Relaxed structures from a DFT study of interstitial C near the interface of SiO2 on 4H-SiC(1-100)

They can include metastable forms and reference structures, such as a clean host or a free molecule. Learned potentials proposed many of the starting structures, and made any amorphous part.

A periodic cell (C81H4O69Si112, charge -1, net moment 1 μB), relaxed in r2SCAN:
266
Lattice="12.3112 0 0 0 10.0772 0 -0.1149 0.7693 25.09" pbc="T T T"
C 4.618 7.164 0.147
Si 7.644 5.131 0.181
Si 4.545 5.251 0.168
C 7.774 7.039 0.193
C 1.504 7.154 0.219
H 3.05 10.008 0.161
Si 10.764 5.117 0.344
Si 1.497 5.264 0.302
C 10.755 7.009 0.358
C 6.091 4.552 1.048
Si 6.176 7.746 1.042
Si 0.001 2.627 1.149
Si 6.11 2.667 1.129
Si 3.044 2.76 1.125
C 9.171 4.517 1.129
Si 3.068 7.74 1.113
C 6.181 9.631 1.149
Si 9.202 2.674 1.219
C 0.006 4.513 1.166
C 3.05 4.653 1.181
Si 9.227 7.734 1.184
Si 12.296 7.736 1.165
C 3.057 9.61 1.185
C 9.207 9.631 1.167
C 12.251 9.615 1.18
Si 1.513 0.174 2.031
Si 4.607 0.183 2.011
C 1.542 2.067 2.027
C 4.568 2.081 2.002
Si 7.679 0.169 2.077
Si 10.739 0.165 2.083
C 7.648 2.066 2.059
C 10.76 2.06 2.064
C 6.161 7.1 2.845
Si 3.058 5.235 2.941
Si 6.123 5.2 2.869
Si 9.195 5.195 2.91
Si 12.296 5.184 2.939
C -0.013 7.085 2.929
C 3.064 7.124 2.906
C 9.22 7.093 2.938
Si 1.525 2.693 3.811
Si 4.584 2.696 3.794
Si 7.665 2.692 3.821
Si 10.756 2.689 3.827
C 1.523 4.583 3.835
C 4.597 4.587 3.8
C 7.658 4.58 3.795
C 10.742 4.577 3.81
Si 1.524 7.734 3.813
Si 4.613 7.739 3.772
Si 7.676 7.722 3.801
Si 10.761 7.718 3.825
C 1.512 9.622 3.811
C 4.606 9.627 3.794
C 7.681 9.611 3.835
C 10.749 9.608 3.842
Si -0.019 0.173 4.715
Si 3.057 0.174 4.69
Si 6.135 0.177 4.698
Si 9.216 0.171 4.724
C -0.018 2.071 4.707
C 3.055 2.07 4.695
C 6.125 2.071 4.685
C 9.214 2.069 4.71
Si 1.514 5.218 5.61
Si 4.597 5.219 5.578
Si 7.668 5.218 5.58
Si 10.747 5.217 5.591
C 1.518 7.113 5.596
C 4.604 7.117 5.561
C 7.677 7.111 5.578
C 10.756 7.108 5.598
Si -0.026 2.702 6.484
Si 3.049 2.701 6.47
Si 6.133 2.7 6.456
Si 9.219 2.701 6.488
C 3.059 4.591 6.489
C 6.129 4.588 6.458
C 9.214 4.591 6.477
C 12.277 4.591 6.493
Si -0.023 7.737 6.496
Si 3.063 7.737 6.473
Si 6.14 7.741 6.462
Si 9.217 7.739 6.481
C -0.022 9.625 6.489
C 3.052 9.626 6.468
C 6.138 9.629 6.468
C 9.223 9.627 6.492
C 4.595 2.077 7.323
C 7.673 2.08 7.347
Si 4.593 10.259 7.345
C 1.504 2.078 7.36
C 10.76 2.086 7.397
Si 1.512 10.259 7.374
Si 7.68 10.264 7.362
Si 10.76 10.264 7.392
Si 6.128 5.225 8.231
C 6.147 7.119 8.227
Si 3.058 5.223 8.281
Si 9.215 5.229 8.263
Si 12.267 5.226 8.282
C -0.033 7.119 8.28
C 3.06 7.118 8.256
C 9.219 7.123 8.255
Si 1.494 2.7 9.137
Si 4.598 2.711 9.082
Si 7.671 2.716 9.12
C 7.662 4.601 9.095
Si 4.62 7.737 9.125
Si 7.68 7.754 9.134
C 4.596 9.623 9.106
C 7.687 9.641 9.129
Si 10.761 2.717 9.195
C 1.492 4.591 9.15
C 4.612 4.599 9.159
C 10.734 4.609 9.21
Si 1.515 7.745 9.153
Si 10.736 7.751 9.181
C 1.504 9.632 9.154
C 10.764 9.641 9.169
C 3.057 2.054 9.921
C 6.117 2.087 9.952
C 9.203 2.089 10.022
Si 3.064 10.234 10.009
Si 6.13 10.282 9.974
Si 9.224 10.283 10.039
C -0.006 2.102 10.125
Si -0.02 10.274 10.095
Si 1.486 5.238 10.927
Si 7.646 5.243 10.853
C 1.516 7.131 10.93
C 4.657 7.123 10.9
C 7.681 7.144 10.907
Si 4.656 5.228 10.982
Si 10.721 5.263 11.027
C 10.714 7.157 10.988
Si 3.049 2.707 11.63
Si 6.078 2.709 11.715
C 3.039 4.597 11.737
C 6.137 9.695 11.724
Si 9.216 2.701 11.803
C 9.124 4.576 11.781
Si 3.114 7.705 11.769
Si -0.03 7.768 11.816
Si 6.163 7.822 11.779
C 3.077 9.575 11.789
C 9.224 9.708 11.821
C 6.211 4.575 11.864
C -0.045 4.653 11.942
Si 9.166 7.831 11.854
C -0.021 9.631 11.891
Si -0.001 2.756 11.963
C 4.534 2.099 12.58
C 7.609 2.147 12.625
Si 4.602 10.29 12.639
Si 7.644 10.361 12.634
C 1.639 2.045 12.689
C 10.737 2.087 12.737
Si 1.574 10.215 12.706
Si 10.754 10.286 12.817
O 8.711 4.954 13.149
O 3.291 6.935 13.215
O 12.234 7.106 13.316
O 6.335 7.521 13.392
Si 3.015 5.342 13.454
O 8.934 7.576 13.473
Si 7.161 4.492 13.597
Si 0.089 5.513 13.641
H 10.656 2.484 13.76
O 7.308 2.854 13.88
O 2.185 2.475 13.998
H 4.641 9.824 14.04
Si 3.835 2.779 14.148
O 7.584 9.751 14.133
O 1.58 5.24 14.177
O 1.7 9.662 14.217
O 4.027 4.402 14.291
Si 7.596 8.119 14.263
O 10.786 9.79 14.384
O 11.426 5.114 14.867
O 6.627 5.219 14.881
O 4.428 2.133 15.473
O 2.732 7.664 15.738
Si 1.752 8.949 15.675
O 7.531 7.885 15.828
Si 11.124 9.341 15.925
O 0.21 8.504 15.984
O 4.94 6.199 16.281
O 11.146 3.043 16.429
Si 11.504 4.629 16.417
Si 6.367 5.226 16.572
O 9.888 8.567 16.615
O 7.955 4.536 16.738
O 2.346 10.062 16.711
O 11.431 0.544 16.85
Si 3.999 7.371 16.756
Si 4.433 2.809 16.959
O 4.654 8.886 16.998
O 3.088 3.69 17.139
O 0.676 4.813 17.065
O 5.635 3.829 17.15
Si 8.369 8.291 17.183
O 10.447 5.357 17.38
Si 11.741 1.963 17.478
Si 3.696 10.055 17.642
O 0.994 2.293 17.727
Si 1.662 3.773 17.834
O 4.366 1.443 17.863
Si 8.918 5.077 17.892
O 6.733 6.384 17.851
O 7.726 9.626 17.936
C 8.068 6.698 18.109
O 3.27 7.011 18.181
O 11.081 2.106 18.943
O 8.929 3.997 19.127
O 3.28 9.516 19.125
O 1.855 4.189 19.388
Si 3.346 7.934 19.498
Si 7.998 10.061 19.496
O 9.58 9.631 19.574
O 7.864 1.597 19.908
O 4.766 7.642 20.2
O 11.662 8.017 20.34
Si 8.581 3.043 20.374
O 2.06 7.585 20.402
Si 11.318 2.053 20.54
O 7.02 9.132 20.453
Si 10.674 9.267 20.701
Si 1.236 4.234 20.87
Si 0.625 7.26 21.041
O 11.585 10.586 20.976
O 0.22 2.986 21.06
O 0.444 5.646 21.06
Si 6.09 7.92 21.059
O 9.928 2.587 21.169
O 6.899 6.526 21.267
O 7.855 4.061 21.467
O 9.683 8.938 21.934
O 2.465 4.061 21.955
Si 7.828 5.54 22.158
O 9.243 6.377 22.336
O 0.643 7.84 22.546
O 5.515 8.261 22.538
Si 9.377 7.846 23.048
O 2.952 8.928 23.1
Si 2.763 4.461 23.487
Si 1.416 8.748 23.613
Si 4.493 8.881 23.592
O 7.355 5.39 23.724
O 0.776 10.263 23.666
O 4.987 10.449 23.718
O 7.66 0.876 23.849
O 4.111 5.379 23.753
O 10.51 0.841 23.879
O 1.478 5.379 23.899
O 8.008 8.208 23.893
H 10.702 5.459 24.027
O 10.658 8.083 24.028
Si 12 1.007 24.549
Si 6.182 1.086 24.54
Si 9.086 1.182 24.586
O 2.878 3.223 24.574
O 5.964 2.695 24.74
O -0.074 2.627 24.759
O 9.098 2.804 24.807

A periodic cell (C81H4O69Si112, charge -2), relaxed in r2SCAN:
266
Lattice="12.3112 0 0 0 10.0772 0 -0.1149 0.7693 25.09" pbc="T T T"
C 4.619 7.163 0.142
Si 7.646 5.126 0.171
Si 4.544 5.249 0.164
C 7.775 7.035 0.189
C 1.504 7.152 0.22
H 3.049 10.006 0.161
Si 10.762 5.114 0.343
Si 1.496 5.263 0.304
C 10.755 7.006 0.356
C 6.091 4.55 1.045
Si 6.177 7.742 1.038
Si 6.109 2.668 1.129
Si 3.043 2.76 1.124
C 9.171 4.515 1.131
Si 3.07 7.738 1.109
C 6.181 9.629 1.149
Si -0.001 2.625 1.151
Si 9.201 2.673 1.221
C 0.005 4.511 1.168
C 3.05 4.652 1.181
Si 9.226 7.73 1.182
Si 12.296 7.733 1.165
C 3.056 9.608 1.185
C 9.206 9.628 1.167
C 12.25 9.613 1.181
Si 1.512 0.172 2.031
Si 4.606 0.181 2.012
C 1.541 2.066 2.029
C 4.566 2.08 2.004
Si 7.678 0.167 2.078
Si 10.737 0.162 2.084
C 7.646 2.064 2.062
C 10.758 2.058 2.067
C 6.162 7.099 2.843
Si -0.014 5.183 2.94
Si 3.058 5.234 2.94
Si 6.126 5.2 2.864
Si 9.194 5.194 2.909
C -0.012 7.084 2.929
C 3.066 7.122 2.905
C 9.222 7.091 2.938
Si 1.523 2.693 3.814
Si 4.582 2.695 3.795
Si 7.663 2.692 3.824
Si 10.754 2.688 3.83
C 1.524 4.582 3.836
C 4.598 4.587 3.8
C 7.657 4.579 3.795
C 10.742 4.576 3.812
Si 1.524 7.732 3.812
Si 4.614 7.737 3.772
Si 7.677 7.72 3.8
Si 10.761 7.717 3.825
C 1.511 9.62 3.811
C 4.605 9.626 3.795
C 7.68 9.609 3.836
C 10.749 9.606 3.843
Si -0.02 0.172 4.716
Si 3.057 0.173 4.691
Si 6.135 0.175 4.699
Si 9.216 0.17 4.725
C -0.02 2.07 4.709
C 3.053 2.069 4.697
C 6.122 2.069 4.687
C 9.211 2.068 4.712
Si 1.514 5.215 5.612
Si 4.597 5.218 5.579
Si 7.669 5.215 5.581
Si 10.748 5.216 5.593
C 1.519 7.111 5.596
C 4.605 7.115 5.56
C 7.678 7.109 5.578
C 10.757 7.107 5.598
Si -0.027 2.701 6.486
Si 3.047 2.7 6.471
Si 6.132 2.7 6.457
Si 9.217 2.701 6.49
C 3.059 4.591 6.49
C 6.129 4.587 6.459
C 9.214 4.59 6.478
C 12.277 4.59 6.495
Si -0.023 7.736 6.497
Si 3.064 7.736 6.473
Si 6.141 7.74 6.462
Si 9.218 7.737 6.482
C -0.022 9.624 6.49
C 3.052 9.625 6.469
C 6.138 9.628 6.469
C 9.223 9.626 6.494
C 4.593 2.076 7.325
C 7.671 2.079 7.349
Si 4.593 10.258 7.347
C 1.502 2.077 7.362
C 10.758 2.085 7.398
Si 1.512 10.259 7.376
Si 7.68 10.262 7.364
Si 10.76 10.263 7.394
Si 6.128 5.224 8.233
C 6.148 7.118 8.228
Si 3.059 5.223 8.283
Si 9.216 5.228 8.265
Si 12.268 5.225 8.284
C -0.032 7.118 8.281
C 3.061 7.118 8.257
C 9.22 7.122 8.256
Si 1.493 2.7 9.141
Si 4.598 2.711 9.085
Si 7.67 2.715 9.124
C 7.663 4.601 9.097
Si 4.622 7.737 9.128
Si 7.681 7.753 9.138
C 4.597 9.623 9.107
C 7.687 9.64 9.13
Si 10.76 2.716 9.198
C 1.493 4.59 9.153
C 4.613 4.598 9.16
C 10.735 4.607 9.213
Si 1.516 7.744 9.155
Si 10.737 7.75 9.185
C 1.505 9.631 9.155
C 10.765 9.64 9.17
C 3.057 2.054 9.923
C 6.117 2.087 9.954
C 9.203 2.087 10.023
Si 3.064 10.233 10.013
Si 6.131 10.282 9.977
Si 9.224 10.281 10.043
C -0.007 2.101 10.128
Si -0.02 10.273 10.099
Si 1.487 5.238 10.932
Si 7.645 5.241 10.858
C 1.517 7.131 10.93
C 4.658 7.123 10.9
C 7.681 7.143 10.908
Si 4.658 5.228 10.986
Si 10.722 5.261 11.032
C 10.713 7.156 10.991
Si 3.05 2.708 11.634
Si 6.079 2.71 11.721
C 3.04 4.598 11.739
C 6.138 9.695 11.724
Si 9.216 2.698 11.806
C 9.125 4.573 11.783
Si 3.115 7.705 11.77
Si -0.03 7.768 11.82
Si 6.166 7.822 11.785
C 3.078 9.576 11.79
C 9.225 9.706 11.822
C 6.213 4.575 11.867
C -0.045 4.653 11.947
Si 9.164 7.83 11.863
C -0.02 9.631 11.892
Si -0.002 2.756 11.968
C 4.534 2.098 12.582
C 7.61 2.145 12.627
Si 4.604 10.29 12.642
Si 7.645 10.356 12.641
C 1.64 2.045 12.69
C 10.738 2.085 12.74
Si 1.574 10.214 12.711
Si 10.753 10.282 12.826
O 8.717 4.949 13.15
O 3.291 6.936 13.215
O 12.237 7.106 13.317
O 6.334 7.525 13.393
Si 3.017 5.344 13.459
O 8.928 7.574 13.476
Si 7.167 4.494 13.616
Si 0.087 5.513 13.653
H 10.655 2.482 13.763
O 7.309 2.851 13.88
O 2.187 2.475 13.998
H 4.643 9.823 14.041
O 7.585 9.747 14.135
Si 3.837 2.779 14.154
O 1.582 5.24 14.178
O 1.699 9.664 14.219
O 4.029 4.4 14.287
Si 7.592 8.113 14.287
O 10.785 9.782 14.385
O 11.424 5.12 14.875
O 6.628 5.226 14.885
O 4.432 2.134 15.475
O 2.728 7.673 15.739
Si 1.746 8.954 15.683
O 7.514 7.875 15.84
Si 11.105 9.33 15.939
O 0.206 8.509 15.986
O 4.927 6.201 16.263
O 11.146 3.052 16.426
Si 11.493 4.642 16.437
Si 6.401 5.262 16.608
O 9.879 8.554 16.616
O 7.98 4.567 16.739
O 2.343 10.072 16.711
O 11.426 0.549 16.838
Si 4.005 7.374 16.754
Si 4.451 2.823 16.961
O 4.649 8.896 16.993
O 3.098 3.697 17.14
O 5.651 3.837 17.141
O 0.685 4.814 17.053
Si 8.365 8.206 17.231
O 10.468 5.375 17.412
Si 11.741 1.966 17.467
Si 3.697 10.065 17.639
O 1.001 2.291 17.7
Si 1.665 3.771 17.82
O 4.367 1.453 17.862
Si 8.905 5.167 17.915
O 6.697 6.369 17.884
O 7.739 9.618 17.917
C 8.102 6.735 18.241
O 3.265 7.023 18.18
O 11.109 2.104 18.942
O 8.944 3.986 19.094
O 3.278 9.528 19.123
O 1.846 4.175 19.383
Si 3.352 7.945 19.494
Si 7.998 10.057 19.467
O 9.592 9.671 19.577
O 7.856 1.598 19.884
O 4.766 7.656 20.2
Si 8.58 3.046 20.332
O 11.672 8.031 20.337
O 2.067 7.597 20.406
Si 11.312 2.053 20.54
O 7.021 9.157 20.464
Si 10.673 9.276 20.694
Si 1.229 4.234 20.863
Si 0.628 7.268 21.032
Si 6.106 7.928 21.04
O 11.594 10.59 20.989
O 0.209 2.993 21.075
O 0.452 5.653 21.053
O 9.917 2.578 21.154
O 6.87 6.524 21.307
O 7.858 4.059 21.449
O 9.693 8.938 21.936
O 2.46 4.061 21.952
Si 7.83 5.532 22.14
O 9.243 6.373 22.34
O 0.645 7.835 22.547
O 5.517 8.287 22.523
Si 9.377 7.842 23.039
O 2.95 8.932 23.104
Si 2.758 4.46 23.483
Si 1.415 8.745 23.611
Si 4.496 8.884 23.581
O 7.368 5.372 23.721
O 0.775 10.261 23.67
O 4.976 10.457 23.728
O 4.105 5.377 23.752
O 10.508 0.839 23.883
O 7.656 0.876 23.853
O 1.474 5.376 23.903
O 8.013 8.215 23.894
H 10.701 5.454 24.027
O 10.658 8.078 24.028
Si 11.998 1.004 24.549
Si 6.178 1.086 24.541
Si 9.083 1.179 24.586
O 2.875 3.223 24.574
O 5.962 2.695 24.743
O -0.075 2.624 24.762
O 9.097 2.8 24.811

A periodic cell (C81H4O69Si112, charge +2), relaxed in HSE06:
266
Lattice="12.3112 0 0 0 10.0772 0 -0.1149 0.7693 25.09" pbc="T T T"
C 4.587 7.157 0.14
Si 4.527 5.24 0.177
Si 7.614 5.152 0.187
C 1.457 7.139 0.229
C 7.778 7.054 0.181
H 3.029 10.002 0.168
Si 1.48 5.239 0.297
Si 10.742 5.101 0.382
C 10.746 6.989 0.419
Si 6.154 7.745 1.037
Si 3.013 2.748 1.136
Si 6.075 2.67 1.143
C 9.138 4.504 1.121
C 6.071 4.556 1.051
Si 3.044 7.725 1.132
Si 12.261 2.61 1.164
Si 9.169 2.662 1.229
C 12.302 4.489 1.163
C 3.026 4.643 1.174
Si 9.205 7.713 1.213
Si 12.269 7.702 1.225
C 3.02 9.595 1.187
C 6.136 9.628 1.156
C 9.182 9.614 1.157
C 12.187 9.589 1.17
Si 1.486 0.163 2.039
Si 4.567 0.174 2.035
C 1.501 2.047 2.009
C 4.534 2.074 2.005
Si 7.634 0.163 2.091
Si 10.695 0.163 2.105
C 10.722 2.049 2.071
C 7.618 2.055 2.051
C 6.146 7.094 2.834
Si 3.038 5.221 2.948
Si 6.104 5.195 2.878
Si 9.17 5.181 2.922
C 3.044 7.109 2.91
Si 12.284 5.165 2.955
C 9.201 7.079 2.951
C 12.287 7.068 2.962
Si 1.498 2.679 3.814
Si 4.56 2.688 3.802
Si 7.641 2.682 3.828
Si 10.729 2.68 3.842
C 1.508 4.566 3.834
C 4.579 4.578 3.797
C 7.636 4.569 3.796
C 10.722 4.566 3.806
Si 1.512 7.719 3.838
Si 4.598 7.727 3.78
Si 7.654 7.71 3.814
Si 10.739 7.703 3.849
C 1.482 9.608 3.806
C 4.581 9.615 3.8
C 7.659 9.599 3.833
C 10.723 9.593 3.843
Si 3.036 0.162 4.697
Si 6.112 0.166 4.706
Si 9.191 0.161 4.734
Si 12.268 0.162 4.721
C 3.03 2.057 4.686
C 6.103 2.058 4.68
C 9.188 2.057 4.707
C 12.27 2.058 4.7
Si 1.502 5.205 5.618
Si 4.583 5.209 5.582
Si 7.653 5.207 5.587
Si 10.732 5.206 5.597
C 1.509 7.1 5.609
C 4.595 7.105 5.563
C 7.661 7.099 5.584
C 10.739 7.096 5.611
Si 3.033 2.689 6.466
Si 6.117 2.688 6.455
Si 9.201 2.69 6.489
Si 12.269 2.69 6.481
C 3.047 4.579 6.486
C 6.114 4.576 6.455
C 9.199 4.579 6.473
C 12.264 4.58 6.488
Si 3.057 7.725 6.485
Si 6.128 7.729 6.474
Si 9.199 7.727 6.495
Si 12.275 7.725 6.507
C 3.038 9.614 6.468
C 6.124 9.616 6.47
C 9.205 9.615 6.494
C 12.273 9.613 6.487
C 1.489 2.065 7.347
C 4.58 2.064 7.313
C 7.656 2.066 7.34
Si 4.581 10.247 7.348
C 10.744 2.074 7.384
Si 1.5 10.248 7.369
Si 7.663 10.25 7.365
Si 10.745 10.252 7.39
Si 6.119 5.215 8.228
C 6.143 7.107 8.243
Si 3.051 5.213 8.279
Si 9.207 5.219 8.259
Si 12.259 5.216 8.277
C 3.064 7.107 8.268
C 9.205 7.111 8.27
C 12.269 7.108 8.287
Si 1.484 2.689 9.119
Si 4.589 2.698 9.068
Si 7.661 2.702 9.109
C 1.486 4.58 9.14
C 7.654 4.59 9.083
Si 1.512 7.734 9.149
Si 4.625 7.726 9.148
C 1.499 9.62 9.143
C 4.592 9.608 9.112
C 7.675 9.625 9.133
Si 10.752 2.706 9.177
C 4.606 4.588 9.157
C 10.728 4.598 9.201
Si 7.671 7.742 9.163
Si 10.725 7.741 9.19
C 10.755 9.629 9.165
C 3.049 2.04 9.898
C 6.107 2.065 9.937
C 9.195 2.074 10
Si 3.057 10.221 10
Si 6.125 10.26 9.981
Si 9.213 10.268 10.028
C -0.015 2.091 10.099
Si -0.022 10.264 10.072
Si 7.651 5.236 10.829
Si 1.483 5.232 10.909
C 1.519 7.122 10.925
C 4.677 7.118 10.94
Si 4.652 5.224 10.969
Si 10.721 5.258 11.009
C 7.679 7.134 10.96
C 10.706 7.151 11.004
Si 3.04 2.701 11.593
Si 6.071 2.685 11.684
C 3.038 4.587 11.725
Si 9.216 2.693 11.766
C 6.21 4.554 11.832
C 9.128 4.569 11.759
Si 3.112 7.695 11.768
Si -0.027 7.758 11.807
C 3.073 9.568 11.787
C 6.14 9.687 11.75
C 9.216 9.697 11.813
Si -0.007 2.752 11.918
C -0.044 4.647 11.923
Si 6.186 7.818 11.873
Si 9.167 7.823 11.905
C -0.013 9.624 11.867
C 1.627 2.058 12.647
C 4.524 2.097 12.563
C 7.612 2.145 12.594
Si 4.594 10.288 12.633
Si 7.652 10.367 12.631
C 10.737 2.085 12.695
Si 1.571 10.235 12.674
Si 10.758 10.291 12.743
O 8.707 4.972 13.106
O 3.282 6.922 13.221
O 12.248 7.098 13.311
Si 2.997 5.33 13.428
Si 7.171 4.455 13.479
O 6.408 7.601 13.531
Si 0.096 5.503 13.61
O 8.961 7.63 13.559
H 10.657 2.469 13.72
O 7.337 2.849 13.84
O 2.15 2.518 13.932
H 4.627 9.846 14.041
Si 3.791 2.783 14.098
O 1.578 5.238 14.182
O 1.714 9.77 14.226
O 7.625 9.847 14.173
O 4.019 4.407 14.299
O 10.796 9.765 14.296
Si 7.68 8.237 14.397
O 6.65 5.13 14.814
O 11.434 5.083 14.838
O 4.282 2.109 15.464
O 2.796 7.799 15.713
Si 1.77 9.061 15.661
Si 11.241 9.532 15.821
O 7.731 8.16 16.046
O 0.248 8.591 15.999
Si 6.138 5.217 16.329
O 11.69 0.864 16.446
Si 11.377 4.825 16.427
O 5.086 6.45 16.38
O 10.947 3.293 16.709
O 10.053 8.971 16.741
Si 4.008 7.561 16.757
O 2.307 10.12 16.79
Si 4.278 2.869 16.887
O 5.551 3.849 16.977
O 3.004 3.863 17.017
O 10.211 5.721 17.091
O 4.66 9.046 17.074
O 0.519 5.045 17.18
O 7.471 5.494 17.154
Si 11.736 2.093 17.43
Si 8.614 8.626 17.372
Si 3.64 10.174 17.713
O 0.933 2.543 17.774
Si 1.618 4.003 17.797
O 4.226 1.597 17.916
Si 8.824 5.766 17.932
O 3.279 7.115 18.158
O 8.729 7.34 18.378
O 8.197 9.878 18.4
O 11.092 1.758 18.881
O 8.871 4.631 19.084
O 11.582 8.491 19.073
O 3.29 9.561 19.2
O 2.025 4.384 19.331
Si 3.554 7.983 19.482
O 7.678 2.17 19.663
C 12.178 7.966 19.843
Si 7.831 10.592 19.84
O 5.035 7.673 19.983
Si 8.517 3.508 20.197
Si 11.284 2.247 20.401
O 6.72 9.588 20.52
O 2.473 7.486 20.598
O 0.3 3.065 20.769
O 9.968 3.075 20.818
Si 1.41 4.212 20.798
O 0.611 5.622 21.102
Si 6.118 8.167 21.067
O 8.893 10.709 21.082
Si 1.072 7.121 21.193
O 11.444 0.882 21.297
O 7.132 6.926 21.308
O 7.759 4.328 21.388
O 10.042 8.712 21.918
Si 10.148 10.301 21.947
O 2.529 3.998 21.957
Si 7.825 5.737 22.18
O 9.347 6.315 22.413
O 0.622 7.927 22.46
O 5.333 8.301 22.464
Si 9.514 7.759 23.114
O 2.864 8.977 23.145
Si 2.781 4.437 23.505
O 10.284 0.768 23.615
Si 4.412 8.904 23.619
O 0.636 10.242 23.617
O 7.29 5.509 23.698
Si 1.356 8.76 23.669
O 4.902 10.464 23.733
O 4.119 5.351 23.761
O 7.548 0.862 23.855
O 1.502 5.4 23.861
O 8.124 8.204 23.896
H 10.698 5.486 24.054
O 10.752 8.091 24.113
Si 11.964 0.987 24.575
Si 6.078 1.1 24.571
Si 8.93 1.163 24.626
O 2.826 3.204 24.58
O 12.082 2.59 24.735
O 5.916 2.709 24.746
O 9.105 2.757 24.808
